Relaxed structures: I-42d ZnSiAs2(110) on Cmce BaSiN2(010)

2 cells of ZnSiAs2(110) on 2 of BaSiN2(010), with [1-10] along [001]; the film is strained by +2.7% and −4.2% in the plane and −0.2% along its normal. The learned potential PET-MAD placed the film on the substrate, for up to three pairs of terminations. DFT then relaxed up to 6 Å on each side of the interface, with the rest of the substrate held and the rest of the film rigid, and the same atoms of each slab alone.

The interface (48 As, 32 Ba, 64 N, 56 Si and 24 Zn atoms), relaxed in r2SCAN+rVV10:
224
Lattice="0 7.5741 0 -11.1989 0 0 0 0 60.48" pbc="T T F"
Ba -8.394 0.371 7.184
Ba -2.795 0.371 7.184
Ba -11.195 3.434 7.178
Ba -5.595 3.434 7.178
N -5.6 0.67 7.892
N 0 0.67 7.892
N -8.398 3.132 7.894
N -2.798 3.132 7.894
N -9.798 5.685 7.98
N -6.998 5.688 7.977
N -4.199 5.685 7.98
N -1.398 5.688 7.977
Si -8.396 4.818 8.459
Si -2.797 4.818 8.459
Si -11.197 6.558 8.458
Si -5.598 6.558 8.458
Si -11.196 1.087 9.618
Si -5.597 1.087 9.618
Si -8.396 2.716 9.62
Si -2.796 2.716 9.62
N -9.796 1.901 10.182
N -6.998 1.9 10.183
N -4.196 1.901 10.182
N -1.398 1.9 10.183
N -8.396 4.391 10.191
N -2.797 4.391 10.191
N -11.197 6.987 10.189
N -5.598 6.987 10.189
Ba -11.198 4.317 10.914
Ba -5.598 4.317 10.914
Ba -8.395 7.06 10.911
Ba -2.796 7.06 10.911
Ba -5.599 0.492 12.861
Ba 0 0.492 12.861
Ba -8.399 3.295 12.861
Ba -2.8 3.295 12.861
N -8.399 0.611 13.576
N -2.8 0.611 13.576
N -5.599 3.176 13.576
N 0 3.176 13.576
N -9.799 5.681 13.626
N -6.999 5.681 13.626
N -4.2 5.681 13.626
N -1.4 5.681 13.626
Si -5.599 4.85 14.171
Si 0 4.85 14.171
Si -8.399 6.511 14.171
Si -2.8 6.511 14.171
Si -8.399 1.063 15.292
Si -2.8 1.063 15.292
Si -5.599 2.724 15.292
Si 0 2.724 15.292
N -9.799 1.893 15.836
N -6.999 1.893 15.836
N -4.2 1.893 15.836
N -1.4 1.893 15.836
N -5.599 4.398 15.886
N 0 4.398 15.886
N -8.399 6.963 15.886
N -2.8 6.963 15.886
Ba -8.399 4.279 16.602
Ba -2.8 4.279 16.602
Ba -5.599 7.082 16.602
Ba 0 7.082 16.602
Ba -8.399 0.492 18.546
Ba -2.8 0.492 18.546
Ba -5.599 3.295 18.546
Ba 0 3.295 18.546
N -5.599 0.611 19.262
N 0 0.611 19.262
N -8.399 3.176 19.262
N -2.8 3.176 19.262
N -9.799 5.681 19.311
N -6.999 5.681 19.311
N -4.2 5.681 19.311
N -1.4 5.681 19.311
Si -8.399 4.85 19.856
Si -2.8 4.85 19.856
Si -5.599 6.511 19.856
Si 0 6.511 19.856
Si -5.599 1.063 20.977
Si 0 1.063 20.977
Si -8.399 2.724 20.977
Si -2.8 2.724 20.977
N -9.799 1.893 21.522
N -6.999 1.893 21.522
N -4.2 1.893 21.522
N -1.4 1.893 21.522
N -8.399 4.398 21.571
N -2.8 4.398 21.571
N -5.599 6.963 21.571
N 0 6.963 21.571
Ba -5.599 4.279 22.287
Ba 0 4.279 22.287
Ba -8.399 7.082 22.287
Ba -2.8 7.082 22.287
Ba -11.197 0.522 24.274
Ba -5.595 0.519 24.276
Ba -8.403 3.251 24.253
Ba -2.803 3.253 24.26
N -8.385 0.563 24.914
N -2.788 0.567 24.942
N -5.605 3.209 24.931
N -0.016 3.214 24.927
N -9.8 5.673 24.913
N -7.001 5.666 24.914
N -4.199 5.675 24.939
N -1.406 5.676 24.928
Si -5.603 4.886 25.526
Si -0.003 4.89 25.521
Si -8.398 6.462 25.507
Si -2.8 6.468 25.532
Si -8.391 0.995 26.654
Si -2.788 0.999 26.683
Si -5.606 2.775 26.669
Si -0.007 2.779 26.666
N -9.798 1.883 27.034
N -6.992 1.871 27.082
N -4.199 1.888 27.057
N -1.397 1.891 27.101
N -5.607 4.445 27.231
N -11.191 4.45 27.224
N -8.404 6.901 27.212
N -2.801 6.905 27.246
Ba -8.436 4.144 28.045
Ba -2.836 4.148 28.043
Ba -11.116 7.245 28.152
Ba -5.6 7.227 28.15
As -3.772 1.888 30.753
As -9.327 5.811 30.887
As -9.374 1.823 31.031
Si -7.859 0.012 31.146
As -3.791 5.566 31.15
Zn -2.569 0.037 31.652
Si -2.68 3.59 31.734
Zn -8.232 3.869 31.668
Zn -4.877 1.895 33.047
Zn -10.448 5.666 33.041
As -6.452 0.057 33.077
Si -10.584 1.875 33.066
As -0.811 3.764 33.084
Si -5.074 5.744 33.146
As -6.395 3.796 33.214
As -0.769 7.55 33.222
As -9.243 1.903 35.042
Si -7.782 3.737 35.136
Zn -2.177 3.808 35.144
As -3.647 5.715 35.055
Si -2.18 7.546 35.137
Zn -7.774 7.571 35.129
As -3.592 1.851 35.156
As -9.197 5.614 35.151
As -6.394 0.018 37.143
Zn -10.565 1.871 37.092
Si -4.971 1.875 37.1
As -6.403 3.729 37.051
As -0.795 3.805 37.143
Si -10.57 5.662 37.1
Zn -4.965 5.658 37.092
As -0.804 7.516 37.051
As -3.593 1.909 39.021
As -9.193 5.696 39.021
As -9.204 1.835 39.114
Zn -7.766 3.763 39.071
Si -2.171 3.767 39.067
As -3.604 5.622 39.114
Zn -2.166 7.55 39.071
Si -7.771 7.554 39.067
Si -10.57 1.875 41.044
Zn -4.965 1.871 41.036
As -0.804 3.729 40.995
Zn -10.565 5.658 41.036
Si -4.971 5.662 41.044
As -6.403 7.516 40.995
As -0.795 0.018 41.087
As -6.394 3.805 41.087
As -9.193 1.909 42.965
Si -7.771 3.767 43.012
Zn -2.166 3.763 43.015
As -3.593 5.696 42.965
Zn -7.766 7.55 43.015
Si -2.171 7.554 43.012
As -3.604 1.835 43.059
As -9.204 5.622 43.059
As -6.403 3.729 44.939
As -0.804 7.516 44.939
As -6.394 0.018 45.032
Zn -10.565 1.871 44.981
Si -4.971 1.875 44.989
As -0.795 3.805 45.032
Si -10.57 5.662 44.989
Zn -4.965 5.658 44.981
As -3.593 1.909 46.91
As -9.193 5.696 46.91
As -9.204 1.835 47.003
Zn -7.766 3.763 46.96
Si -2.171 3.767 46.956
As -3.604 5.622 47.003
Zn -2.166 7.55 46.96
Si -7.771 7.554 46.956
Si -10.573 1.856 48.916
Zn -4.973 1.894 48.905
As -0.795 3.729 48.904
Si -4.973 5.643 48.916
Zn -10.573 5.681 48.905
As -6.395 7.516 48.904
As -0.832 0.02 48.967
As -6.431 3.807 48.967
As -9.161 1.882 50.813
As -3.562 5.669 50.813
Si -2.21 0.011 50.919
Si -7.81 3.798 50.919
As -3.616 1.898 50.954
Zn -2.057 3.78 51.034
As -9.216 5.685 50.954
Zn -7.656 7.567 51.034
Si -5.447 1.749 52.408
Zn -10.928 1.93 52.415
Si -11.047 5.536 52.408
Zn -5.328 5.717 52.415
As -6.586 3.698 52.938
As -0.987 7.485 52.938
As -0.936 3.785 53.268
As -6.535 7.572 53.268

The strained slab of I-42d ZnSiAs2(110) alone (48 As, 24 Si and 24 Zn atoms), relaxed in r2SCAN+rVV10:
96
Lattice="0 7.5741 0 -11.1989 0 0 0 0 35.84" pbc="T T F"
As -3.748 1.895 6.666
As -9.347 5.682 6.666
As -9.394 1.779 7.004
As -3.795 5.566 7.004
Zn -2.565 0.024 7.531
Zn -8.165 3.811 7.531
Si -2.641 3.622 7.551
Si -8.24 7.409 7.55
Zn -4.849 1.895 8.915
Zn -10.449 5.682 8.914
As -6.398 -0.001 8.98
Si -10.614 1.883 9.02
As -0.799 3.787 8.98
Si -5.015 5.669 9.02
As -6.382 3.763 9.125
As -0.782 7.55 9.125
As -3.598 1.821 11.046
As -9.24 1.904 10.966
Si -7.779 3.735 11.035
Zn -2.175 3.782 11.032
As -9.197 5.609 11.046
As -3.64 5.691 10.967
Si -2.179 7.522 11.035
Zn -7.775 7.569 11.032
As -6.405 3.719 12.945
As -0.806 7.506 12.945
As -6.397 0.008 13.037
Zn -10.567 1.86 12.986
Si -4.973 1.865 12.994
As -0.797 3.795 13.037
Zn -4.968 5.647 12.986
Si -10.573 5.652 12.994
As -3.596 1.898 14.915
As -9.195 5.685 14.915
As -9.206 1.825 15.008
Zn -7.768 3.752 14.965
Si -2.174 3.757 14.962
As -3.607 5.612 15.008
Si -7.773 7.544 14.962
Zn -2.169 7.539 14.965
Si -10.573 1.865 16.939
Zn -4.968 1.86 16.931
As -0.806 3.719 16.889
Zn -10.567 5.647 16.931
Si -4.973 5.652 16.939
As -6.405 7.506 16.889
As -0.797 0.008 16.982
As -6.397 3.795 16.982
As -9.195 1.898 18.86
Si -7.773 3.757 18.906
Zn -2.169 3.752 18.91
As -3.596 5.685 18.86
Zn -7.768 7.539 18.91
Si -2.174 7.544 18.906
As -3.607 1.825 18.953
As -9.206 5.612 18.953
As -6.405 3.719 20.833
As -0.806 7.506 20.833
As -6.397 0.008 20.926
Zn -10.567 1.86 20.875
Si -4.973 1.865 20.883
As -0.797 3.795 20.926
Zn -4.968 5.647 20.875
Si -10.573 5.652 20.883
As -3.596 1.898 22.804
As -9.195 5.685 22.804
As -9.206 1.825 22.897
Zn -7.768 3.752 22.854
Si -2.174 3.757 22.85
As -3.607 5.612 22.897
Si -7.773 7.544 22.85
Zn -2.169 7.539 22.854
Si -10.575 1.845 24.811
Zn -4.976 1.883 24.799
As -0.798 3.719 24.798
Si -4.976 5.633 24.811
Zn -10.575 5.67 24.799
As -6.397 7.505 24.798
As -0.834 0.01 24.862
As -6.434 3.797 24.862
As -9.164 1.872 26.707
As -3.564 5.659 26.707
Si -2.213 0.001 26.813
As -3.619 1.887 26.849
Si -7.812 3.788 26.813
As -9.218 5.675 26.849
Zn -2.059 3.769 26.928
Zn -7.659 7.556 26.928
Si -5.45 1.738 28.302
Zn -10.93 1.919 28.309
Si -11.05 5.526 28.302
Zn -5.331 5.707 28.309
As -6.589 3.687 28.832
As -0.989 7.474 28.832
As -0.938 3.775 29.162
As -6.538 7.562 29.162
